Relaxed crystal structures

Cs2HgSbBr6 (Fm-3m), relaxed in r2SCAN+rVV10:
{"group": "Fm-3m", "cell": {"a": 11.359}, "sites": [["Cs", "8c", 0.25, 0.25, 0.25], ["Hg", "4a", 0, 0, 0], ["Sb", "4b", 0.5, 0.5, 0.5], ["Br", "24e", 0.2553, 0, 0]]}
